Relaxed point defects in Ca2ZnO3 (Cmc21)

Each is one defect in a periodic cell, named by the atoms that it adds and removes. Nearby atoms may have rearranged, and its site needn't be the most stable one. Unless it was free, the lattice is the bulk crystal's, which may come from another functional.

Ca in place of one O atom (Ca25O35Zn12, charge +4), loosely relaxed in r2SCAN:
72
Lattice="0 0 -9.6615 5.6223 9.7257 0 5.6223 -9.7257 0" pbc="T T T"
O 7.435 -4.633 -9.611
O 9.391 -1.451 -9.632
O 1.536 -0.78 -9.63
O 4.047 2.075 -9.625
O 7.638 2.148 -9.604
O 3.837 -4.231 -9.528
O 5.686 -0.879 -9.416
O 5.65 5.728 -9.304
Ca 3.729 -6.427 -8.503
Zn 5.649 -1.122 -7.393
O 9.64 1.173 -7.428
O 5.388 -5.663 -7.266
O 7.637 4.293 -7.303
Zn 5.685 5.475 -7.315
Ca 7.457 -4.663 -7.232
O 7.214 -2.389 -7.208
O 3.743 -1.763 -7.191
Ca 9.34 -1.42 -7.236
Ca 1.673 -0.855 -7.239
O 1.763 1.479 -7.236
Ca 7.376 1.951 -7.16
Ca 3.969 2.07 -7.235
O 4.024 4.36 -7.196
Ca 3.79 -3.939 -7.112
O 5.677 0.744 -6.952
O 5.695 7.39 -7.003
Zn 5.648 -7.587 -6.791
Zn 5.488 -5.386 -5.018
Zn 5.668 7.561 -4.994
Zn 5.718 0.977 -4.916
Ca 7.563 4.332 -4.865
O 7.317 -4.737 -4.819
O 3.97 -4.198 -4.784
Ca 7.264 -2.369 -4.831
Ca 3.703 -1.813 -4.762
O 9.382 -1.405 -4.829
O 1.581 -0.857 -4.769
Ca 9.414 0.859 -4.781
O 7.476 2.025 -4.802
O 4.058 2.09 -4.763
Ca 3.96 4.383 -4.848
O 5.468 -7.336 -4.743
Ca 1.915 1.38 -4.744
O 5.791 5.627 -4.718
O 5.676 -0.903 -4.524
Zn 5.713 5.455 -2.701
Zn 5.524 -7.592 -2.637
Ca 7.404 -4.767 -2.453
Ca 9.338 -1.523 -2.484
Zn 5.668 -1.101 -2.516
Ca 3.817 -4.196 -2.442
O 7.196 -2.473 -2.372
Ca 1.666 -0.909 -2.401
O 9.628 0.875 -2.406
O 1.757 1.478 -2.356
Ca 4.044 2.085 -2.413
Ca 7.603 2.106 -2.43
O 4.016 4.406 -2.403
O 7.446 4.417 -2.439
O 3.768 -1.9 -2.334
O 5.707 7.307 -2.17
O 5.859 0.82 -2.139
O 5.357 -5.837 -1.803
Zn 5.759 1.008 -0.16
Ca 7.291 4.539 -0.161
Zn 5.614 -4.854 -0.131
Ca 9.408 0.664 -0.134
Zn 5.66 7.57 -0.149
Ca 7.334 -2.305 -0.017
Ca 3.682 -1.788 -0.001
Ca 1.887 1.453 -0.002
Ca 3.961 4.405 -0.012

Ca in place of one O atom (Ca25O35Zn12, charge +3, atomic moments summing to 0.4 μB), loosely relaxed in r2SCAN:
72
Lattice="0 0 -9.6615 5.6223 9.7257 0 5.6223 -9.7257 0" pbc="T T T"
Ca 3.759 -1.944 -9.658
O 3.914 -4.42 -9.569
O 9.43 -1.364 -9.636
O 1.638 -0.936 -9.616
Ca 1.855 1.324 -9.643
O 3.99 2.105 -9.61
O 7.602 2.135 -9.557
O 5.666 -0.854 -9.42
O 5.633 5.693 -9.323
Ca 3.772 -6.441 -8.352
Zn 5.646 -1.092 -7.399
Ca 7.387 -4.574 -7.257
Ca 9.385 -1.323 -7.25
O 9.59 1.173 -7.331
O 7.578 4.311 -7.279
Zn 5.657 5.456 -7.33
O 7.262 -2.274 -7.228
O 3.804 -1.846 -7.193
Ca 1.723 -0.974 -7.233
O 1.757 1.329 -7.22
Ca 7.307 1.958 -7.154
Ca 3.893 2.111 -7.229
O 3.951 4.389 -7.21
Ca 3.816 -4.001 -7.083
O 5.387 -5.684 -7.046
O 5.675 7.364 -7.004
O 5.592 0.773 -6.948
Zn 5.702 -7.617 -6.776
Zn 5.664 7.552 -4.989
Zn 5.535 -5.391 -4.892
Ca 7.33 -2.244 -4.856
Zn 5.658 1.018 -4.906
Ca 7.524 4.347 -4.859
Ca 3.899 4.387 -4.861
O 7.335 -4.568 -4.841
O 3.926 -4.219 -4.777
Ca 3.764 -1.884 -4.755
O 9.441 -1.306 -4.834
O 1.653 -0.986 -4.76
Ca 9.402 0.951 -4.8
O 7.414 2.043 -4.798
O 3.991 2.104 -4.759
O 5.556 -7.386 -4.74
Ca 1.915 1.245 -4.732
O 5.734 5.623 -4.694
O 5.673 -0.859 -4.516
Zn 5.676 5.449 -2.674
Zn 5.583 -7.571 -2.627
Ca 7.477 -4.525 -2.498
Ca 9.4 -1.385 -2.489
Zn 5.673 -1.053 -2.506
Ca 3.784 -4.231 -2.445
O 7.291 -2.268 -2.38
Ca 1.723 -1.008 -2.387
O 9.607 0.977 -2.4
Ca 3.966 2.122 -2.4
Ca 7.549 2.114 -2.428
O 3.987 4.411 -2.396
O 7.396 4.402 -2.427
O 5.524 -5.653 -2.311
O 3.825 -1.948 -2.323
O 1.75 1.337 -2.333
O 5.686 7.307 -2.159
O 5.775 0.867 -2.124
Zn 5.67 -5.341 -0.368
Ca 9.448 0.769 -0.128
Zn 5.698 1.042 -0.141
Ca 7.301 4.491 -0.141
Zn 5.654 7.553 -0.137
O 7.371 -4.563 -0.002
Ca 7.343 -2.26 -0.024
Ca 3.895 4.417 -0.01

Zn in place of one O atom (Ca24O35Zn13, charge +2), loosely relaxed in r2SCAN:
72
Lattice="0 0 -9.6615 5.6223 9.7257 0 5.6223 -9.7257 0" pbc="T T T"
O 9.167 -1.507 -9.613
O 1.416 -0.786 -9.618
Ca 1.693 1.508 -9.626
O 3.952 1.853 -9.615
O 7.413 2.331 -9.588
O 5.831 -0.828 -9.402
O 5.771 5.667 -9.412
Zn 4.608 -6.762 -8.512
Zn 5.716 -1.047 -7.394
Zn 5.764 5.478 -7.394
O 9.514 1.095 -7.331
Ca 7.458 -4.964 -7.249
Ca 4.076 -3.869 -7.242
O 7.017 -2.638 -7.22
O 3.738 -1.574 -7.218
Ca 9.108 -1.444 -7.241
Ca 1.525 -0.925 -7.247
O 1.706 1.441 -7.165
Ca 4.002 1.838 -7.232
Ca 7.502 2.389 -7.217
O 4.131 4.174 -7.229
O 7.662 4.709 -7.223
O 5.303 -5.802 -6.962
O 5.978 0.831 -6.983
O 5.464 7.377 -7.012
Zn 5.555 -7.806 -6.607
Zn 5.876 1.052 -4.952
Zn 5.492 7.562 -4.98
Ca 4.119 4.216 -4.854
Zn 5.469 -5.463 -4.803
O 7.444 -4.975 -4.831
O 4.175 -3.91 -4.82
Ca 7.137 -2.602 -4.846
Ca 3.726 -1.58 -4.836
O 9.189 -1.444 -4.811
O 1.464 -0.861 -4.785
O 4.04 1.878 -4.771
O 7.436 2.32 -4.771
Ca 7.717 4.645 -4.839
O 5.339 -7.485 -4.681
Ca 9.17 0.836 -4.742
Ca 1.844 1.392 -4.693
O 5.814 -0.846 -4.573
O 5.779 5.672 -4.608
Zn 5.384 -7.614 -2.6
Zn 5.733 -1.03 -2.565
Zn 5.768 5.471 -2.57
Ca 7.557 -4.906 -2.467
Ca 3.997 -3.838 -2.458
O 5.397 -5.657 -2.413
O 7.053 -2.608 -2.387
O 3.732 -1.52 -2.391
Ca 9.125 -1.474 -2.434
Ca 1.494 -0.895 -2.39
O 9.446 0.917 -2.354
Ca 4.017 1.85 -2.381
Ca 7.568 2.402 -2.397
O 4.175 4.176 -2.387
O 7.638 4.71 -2.377
O 1.648 1.488 -2.325
O 5.482 7.358 -2.162
O 6.002 0.857 -2.141
Zn 5.482 -5.336 -0.443
Ca 9.044 0.721 -0.065
Zn 5.85 1.067 -0.126
Zn 5.486 7.554 -0.136
O 7.41 -5.009 -0.031
O 4.215 -3.818 -0.04
Ca 7.112 -2.617 -0.008
Ca 3.722 -1.511 -0.014
Ca 4.099 4.22 -0.003
Ca 7.718 4.68 -0.012

Zn in place of one O atom (Ca24O35Zn13, charge +4), loosely relaxed in r2SCAN:
72
Lattice="0 0 -9.6615 5.6223 9.7257 0 5.6223 -9.7257 0" pbc="T T T"
O 7.411 -4.405 -9.622
O 9.522 -1.158 -9.647
O 1.705 -1.044 -9.63
O 7.418 2.039 -9.626
O 3.924 2.109 -9.625
O 3.844 -4.487 -9.5
O 5.625 -0.89 -9.426
O 5.643 5.682 -9.261
Zn 3.798 -6.431 -8.014
O 5.527 -5.705 -7.462
O 9.642 1.388 -7.479
Zn 5.629 -1.088 -7.403
Ca 7.439 -4.398 -7.258
Ca 9.424 -1.112 -7.274
O 1.755 1.226 -7.27
O 7.836 4.11 -7.283
Zn 5.328 5.643 -7.321
O 7.357 -2.123 -7.219
O 3.847 -1.93 -7.176
Ca 1.79 -1.058 -7.244
Ca 7.281 1.885 -7.244
Ca 3.846 2.128 -7.241
O 3.873 4.402 -7.193
Ca 3.875 -4.059 -7.098
O 5.501 0.768 -6.958
O 5.616 7.465 -6.995
Zn 5.815 -7.566 -6.827
Zn 5.65 7.568 -4.968
Zn 5.602 -5.384 -4.87
Zn 5.584 0.988 -4.932
Ca 7.473 4.292 -4.908
O 5.642 -7.328 -4.809
O 7.296 -4.483 -4.838
O 3.957 -4.387 -4.779
Ca 7.406 -2.128 -4.837
O 1.716 -1.1 -4.761
O 9.503 -1.135 -4.842
Ca 1.92 1.12 -4.752
Ca 9.397 1.1 -4.771
O 7.353 2.006 -4.833
O 3.924 2.101 -4.769
Ca 3.847 4.369 -4.823
Ca 3.806 -2.021 -4.734
O 5.693 5.617 -4.749
O 5.642 -0.889 -4.527
Zn 5.668 5.421 -2.684
Zn 5.641 -7.567 -2.644
Ca 9.455 -1.257 -2.479
Zn 5.647 -1.108 -2.513
Ca 7.393 2.069 -2.459
Ca 3.78 -4.415 -2.406
Ca 7.443 -4.449 -2.427
O 7.365 -2.184 -2.382
Ca 1.779 -1.141 -2.39
O 9.579 1.131 -2.441
O 1.711 1.221 -2.352
Ca 3.883 2.125 -2.414
O 3.936 4.425 -2.408
O 7.345 4.356 -2.415
O 3.872 -2.138 -2.326
O 5.628 0.813 -2.161
O 5.649 7.278 -2.164
O 5.592 -5.771 -1.94
Zn 5.604 0.999 -0.17
Ca 9.387 0.996 -0.176
Zn 5.652 -5.074 -0.083
Zn 5.647 7.545 -0.147
Ca 7.435 -2.102 -0.028
Ca 3.779 -2.046 -0.004
Ca 1.904 1.172 -0.007
Ca 3.882 4.414 -0.044
Ca 7.324 4.377 -0.026

Zn in place of one O atom (Ca24O35Zn13, charge -2), loosely relaxed in r2SCAN:
72
Lattice="0 0 -9.6615 5.6223 9.7257 0 5.6223 -9.7257 0" pbc="T T T"
Ca 3.759 -2.075 -9.605
O 9.523 -1.159 -9.607
O 1.679 -1.109 -9.592
Ca 9.463 1.115 -9.619
Ca 1.781 1.167 -9.633
O 3.874 2.041 -9.592
O 7.35 1.952 -9.601
Ca 7.407 4.282 -9.597
O 3.754 -4.303 -9.46
O 5.561 -0.869 -9.399
O 5.635 5.586 -9.396
Zn 4.653 -6.066 -8.928
Zn 5.582 -1.024 -7.373
Zn 5.599 5.389 -7.371
Ca 7.349 -4.401 -7.318
O 7.304 -2.099 -7.232
Ca 9.429 -1.266 -7.24
Ca 1.742 -1.1 -7.215
O 1.682 1.184 -7.22
Ca 3.81 2.101 -7.239
Ca 7.485 2.054 -7.221
O 3.839 4.385 -7.228
Ca 3.63 -4.25 -7.054
O 3.821 -2 -7.138
O 9.498 0.958 -7.119
O 7.276 4.324 -7.121
Zn 5.541 -7.504 -7.043
O 5.629 0.879 -6.979
O 5.643 7.293 -6.991
O 5.471 -5.463 -6.918
Zn 5.611 1.082 -4.951
Zn 5.623 7.499 -4.964
O 7.424 -4.297 -4.883
Ca 7.371 -2.033 -4.88
Ca 3.83 4.408 -4.873
O 5.606 -7.38 -4.782
Zn 5.608 -5.344 -4.803
Ca 3.782 -2.072 -4.754
O 9.501 -1.22 -4.767
O 1.7 -1.148 -4.776
Ca 1.823 1.126 -4.808
Ca 9.434 1.059 -4.784
O 3.876 2.124 -4.791
O 3.777 -4.334 -4.688
O 7.381 2.043 -4.74
Ca 7.404 4.324 -4.744
O 5.565 -0.826 -4.569
O 5.644 5.608 -4.559
O 5.75 -5.461 -2.656
Zn 5.67 -7.505 -2.572
Ca 7.563 -4.209 -2.536
Zn 5.58 -1.025 -2.546
Zn 5.656 5.397 -2.535
O 7.362 -1.965 -2.395
Ca 1.783 -1.202 -2.396
Ca 9.477 -1.157 -2.415
O 1.744 1.03 -2.449
O 9.567 1.123 -2.355
Ca 7.433 2.035 -2.374
Ca 3.755 2.125 -2.403
O 3.926 4.395 -2.393
Ca 3.844 -4.422 -2.274
O 3.876 -2.115 -2.314
O 7.366 4.321 -2.307
O 5.564 0.882 -2.174
O 5.614 7.296 -2.132
Zn 6.539 -5.999 -0.674
O 7.446 -4.252 -0.119
Zn 5.584 1.027 -0.138
Zn 5.618 7.489 -0.115
Ca 7.397 -2.028 -0.021
Ca 3.811 4.364 -0.017

Zn in place of one O atom (Ca24O35Zn13, charge -4), loosely relaxed in r2SCAN:
72
Lattice="0 0 -9.6615 5.6223 9.7257 0 5.6223 -9.7257 0" pbc="T T T"
O 3.724 1.401 -9.655
O 3.977 -3.577 -9.632
O 1.551 -1.489 -9.616
O 9.285 -1.028 -9.642
Ca 8.97 1.334 -9.553
O 6.916 2.676 -9.624
Ca 7.679 4.968 -9.594
O 5.488 5.594 -9.455
O 6.018 -0.729 -9.372
Zn 4.913 -6.384 -8.239
Zn 5.779 -8.464 -7.595
Zn 5.46 5.44 -7.455
Zn 5.879 -0.916 -7.356
Ca 7.683 -4.691 -7.276
Ca 4.157 -3.89 -7.274
Ca 9.185 -0.955 -7.277
Ca 3.569 1.561 -7.263
O 7.312 -2.349 -7.219
Ca 1.649 -1.738 -7.245
O 3.98 -1.619 -7.18
Ca 7.067 2.714 -7.24
O 4.189 3.89 -7.242
O 7.47 5.194 -7.161
O 8.597 1.162 -7.122
O 5.656 0.989 -7.013
O 5.154 7.271 -6.976
O 1.696 0.451 -6.856
O 5.693 -5.349 -6.69
Zn 5.705 1.141 -5.032
Zn 5.301 7.485 -4.956
O 7.866 -4.613 -4.854
Ca 7.527 -2.348 -4.87
Ca 9.03 1.375 -4.866
Ca 4.142 3.881 -4.868
O 1.628 -1.715 -4.759
Ca 3.94 -1.643 -4.812
O 9.405 -0.968 -4.762
O 3.714 1.577 -4.77
O 6.984 2.726 -4.788
Ca 7.578 5.098 -4.806
Zn 5.747 -5.438 -4.723
O 4.117 -3.894 -4.725
O 6.009 -0.741 -4.657
Ca 1.446 0.733 -4.635
O 5.436 5.608 -4.508
O 5.414 -7.483 -4.405
O 5.914 -5.328 -2.671
Zn 5.915 -0.971 -2.626
Ca 7.935 -4.497 -2.493
O 1.833 0.37 -2.462
Zn 5.527 5.422 -2.505
Zn 5.307 -7.405 -2.375
O 7.425 -2.236 -2.419
Ca 1.726 -1.843 -2.4
O 4.073 -1.709 -2.405
Ca 9.274 -0.835 -2.397
O 8.936 1.443 -2.372
Ca 3.737 1.539 -2.448
Ca 7.084 2.706 -2.407
O 4.288 3.848 -2.374
Ca 4.232 -3.994 -2.259
O 7.547 5.099 -2.339
O 5.82 0.901 -2.178
O 5.175 7.295 -2.161
Zn 6.42 -6.143 -0.425
Ca 1.467 0.757 -0.34
O 7.873 -4.574 -0.13
Zn 5.731 1.107 -0.149
Zn 5.276 7.522 -0.141
Ca 7.432 -2.359 -0.034
Ca 3.901 -1.409 -0.011
Ca 4.12 3.829 -0.011

Zn in place of one O atom (Ca24O35Zn13, charge +3, atomic moments summing to 0.6 μB), relaxed in r2SCAN:
72
Lattice="0 0 -9.6615 5.6223 9.7257 0 5.6223 -9.7257 0" pbc="T T T"
O 7.389 -4.555 -9.652
Ca 3.799 -1.956 -9.646
O 9.449 -1.246 -9.624
O 1.667 -1.03 -9.598
Ca 1.773 1.218 -9.616
O 3.878 2.01 -9.603
O 7.348 2.151 -9.615
O 3.94 -4.383 -9.54
O 5.698 -0.881 -9.421
O 5.623 5.655 -9.392
Zn 4.456 -6.579 -8.467
O 9.615 1.417 -7.466
Zn 5.687 -1.064 -7.397
Zn 5.619 5.464 -7.383
Ca 9.389 -1.197 -7.264
Ca 7.444 -4.518 -7.249
O 7.335 -2.235 -7.222
O 3.87 -1.932 -7.184
Ca 1.755 -1.097 -7.222
O 1.737 1.212 -7.192
Ca 3.886 2.033 -7.229
Ca 7.369 2.184 -7.244
O 3.942 4.331 -7.212
O 7.426 4.462 -7.22
O 5.464 -5.692 -7.086
Ca 3.773 -4.137 -7.13
O 5.703 0.824 -6.999
O 5.592 7.37 -7.009
Zn 5.775 -7.633 -6.688
Zn 5.673 1.028 -4.969
Zn 5.607 7.548 -4.986
Zn 5.557 -5.38 -4.86
Ca 7.391 -2.204 -4.858
Ca 3.888 4.33 -4.851
O 7.335 -4.546 -4.839
O 3.928 -4.291 -4.779
Ca 3.817 -1.951 -4.78
O 9.456 -1.152 -4.844
O 1.681 -1.096 -4.759
Ca 9.329 1.088 -4.76
O 3.946 2.039 -4.765
O 7.357 2.148 -4.807
Ca 7.434 4.442 -4.836
O 5.588 -7.379 -4.728
Ca 1.903 1.132 -4.702
O 5.695 -0.857 -4.558
O 5.621 5.655 -4.605
Zn 5.571 -7.575 -2.625
Zn 5.634 5.447 -2.58
Ca 7.516 -4.504 -2.489
Ca 3.778 -4.282 -2.45
Ca 9.403 -1.271 -2.475
Zn 5.684 -1.067 -2.54
O 7.333 -2.244 -2.385
Ca 1.751 -1.114 -2.372
O 9.513 1.108 -2.411
Ca 3.879 2.041 -2.381
Ca 7.396 2.179 -2.441
O 3.969 4.326 -2.378
O 7.379 4.45 -2.38
O 5.567 -5.663 -2.267
O 3.874 -2.017 -2.336
O 1.667 1.238 -2.313
O 5.619 7.332 -2.153
O 5.702 0.834 -2.144
Zn 5.654 -5.19 -0.37
Ca 9.194 0.904 -0.155
Zn 5.646 1.019 -0.136
Zn 5.615 7.537 -0.137
Ca 7.402 -2.236 -0.018
Ca 3.904 4.328 -0.004
Ca 7.405 4.453 -0.017

Zn in place of one O atom (Ca24O35Zn13, charge +1, atomic moments summing to 0.5 μB), relaxed in r2SCAN:
72
Lattice="0 0 -9.6615 5.6223 9.7257 0 5.6223 -9.7257 0" pbc="T T T"
Ca 3.81 -2.012 -9.602
O 1.666 -1.174 -9.59
O 9.497 -1.09 -9.613
Ca 1.735 1.068 -9.618
Ca 9.291 1.144 -9.635
O 3.814 1.94 -9.604
O 7.261 2.142 -9.594
Ca 7.413 4.458 -9.604
O 3.852 -4.283 -9.46
O 5.663 -0.864 -9.405
O 5.59 5.636 -9.38
Zn 4.721 -5.981 -8.916
Zn 5.654 -1.032 -7.383
Zn 5.581 5.423 -7.359
Ca 7.417 -4.476 -7.314
O 7.323 -2.18 -7.232
Ca 1.716 -1.173 -7.209
Ca 9.386 -1.161 -7.246
O 1.594 1.145 -7.219
O 9.456 1.133 -7.185
Ca 3.782 1.985 -7.243
Ca 7.388 2.197 -7.215
O 3.899 4.279 -7.226
O 5.469 -5.61 -7.071
Ca 3.732 -4.178 -7.054
O 3.861 -1.941 -7.131
O 7.345 4.482 -7.123
O 5.661 0.866 -6.985
O 5.542 7.321 -6.976
Zn 5.532 -7.592 -6.921
Zn 5.622 1.055 -4.96
Zn 5.553 7.517 -4.956
O 7.409 -4.434 -4.889
Ca 7.408 -2.119 -4.881
Ca 3.872 4.284 -4.877
O 5.556 -7.386 -4.789
Zn 5.642 -5.386 -4.806
O 1.681 -1.199 -4.757
O 9.474 -1.129 -4.776
Ca 1.774 1.061 -4.795
Ca 9.293 1.127 -4.796
O 3.834 1.991 -4.789
O 3.947 -4.319 -4.692
Ca 3.825 -2.012 -4.738
O 7.288 2.18 -4.746
Ca 7.452 4.465 -4.743
O 5.661 -0.839 -4.565
O 5.593 5.621 -4.565
Zn 5.59 -7.567 -2.672
O 5.844 -5.598 -2.52
Ca 7.669 -4.269 -2.544
Zn 5.652 -1.034 -2.539
Zn 5.633 5.411 -2.547
O 7.381 -2.054 -2.397
Ca 1.753 -1.253 -2.378
Ca 9.434 -1.08 -2.412
O 1.609 1.051 -2.388
O 9.487 1.245 -2.354
Ca 3.75 1.998 -2.407
Ca 7.353 2.188 -2.375
O 3.988 4.265 -2.392
Ca 3.947 -4.373 -2.276
O 3.911 -2.075 -2.312
O 7.425 4.484 -2.315
O 5.614 0.866 -2.164
O 5.525 7.307 -2.15
Zn 6.52 -5.975 -0.673
O 7.535 -4.389 -0.124
Zn 5.598 1.027 -0.135
Zn 5.551 7.518 -0.128
Ca 7.436 -2.12 -0.022
Ca 3.916 4.262 -0.013

Zn in place of one O atom (Ca24O35Zn13, charge -3, atomic moments summing to 0.4 μB), loosely relaxed in r2SCAN:
72
Lattice="0 0 -9.6615 5.6223 9.7257 0 5.6223 -9.7257 0" pbc="T T T"
O 4.131 -3.57 -9.656
O 1.529 -1.291 -9.648
O 9.153 -1.251 -9.639
Ca 8.941 1.125 -9.583
O 3.739 1.532 -9.646
O 7.008 2.589 -9.616
Ca 7.811 4.873 -9.594
O 5.972 -0.723 -9.367
O 5.652 5.611 -9.45
Zn 4.774 -6.408 -8.343
Zn 5.314 -8.583 -7.566
Zn 5.842 -0.912 -7.355
Zn 5.618 5.415 -7.436
Ca 7.705 -4.753 -7.285
Ca 4.206 -3.827 -7.269
Ca 9.089 -1.234 -7.259
Ca 3.726 1.608 -7.252
O 7.138 -2.472 -7.209
O 3.898 -1.534 -7.182
Ca 1.584 -1.442 -7.246
Ca 7.33 2.618 -7.231
O 4.224 3.924 -7.238
O 1.655 0.81 -7.066
O 7.577 5.052 -7.128
O 8.782 0.927 -6.993
O 5.796 0.988 -6.986
O 5.237 7.24 -6.963
O 5.699 -5.415 -6.848
Zn 5.768 1.159 -4.995
Ca 7.312 -2.46 -4.851
Ca 4.214 3.953 -4.86
Zn 5.333 7.481 -4.944
Zn 5.716 -5.455 -4.838
O 7.798 -4.723 -4.838
Ca 3.859 -1.548 -4.824
O 1.542 -1.33 -4.779
Ca 1.495 1.034 -4.798
Ca 9.036 1.145 -4.767
O 3.777 1.635 -4.774
Ca 7.728 4.915 -4.79
O 4.247 -3.824 -4.746
O 9.262 -1.214 -4.717
O 7.143 2.616 -4.748
O 5.946 -0.739 -4.623
O 5.302 -7.404 -4.505
O 5.642 5.604 -4.512
O 5.888 -5.426 -2.552
Zn 5.83 -0.942 -2.613
Zn 5.395 -7.511 -2.485
Ca 7.941 -4.571 -2.499
Zn 5.699 5.416 -2.504
O 7.202 -2.375 -2.396
O 3.896 -1.531 -2.413
Ca 1.583 -1.398 -2.421
Ca 9.142 -1.083 -2.373
O 1.51 0.889 -2.415
Ca 3.733 1.598 -2.432
Ca 7.253 2.613 -2.376
O 4.32 3.891 -2.384
Ca 4.261 -3.884 -2.314
O 9.121 1.24 -2.288
O 7.688 4.931 -2.339
O 5.833 0.927 -2.177
O 5.237 7.278 -2.159
Zn 6.234 -5.954 -0.564
O 7.834 -4.7 -0.109
Ca 1.481 0.988 -0.054
Zn 5.726 1.117 -0.149
Zn 5.314 7.52 -0.13
Ca 7.211 -2.5 -0.018
Ca 3.843 -1.4 -0.001
Ca 4.232 3.911 -0.017
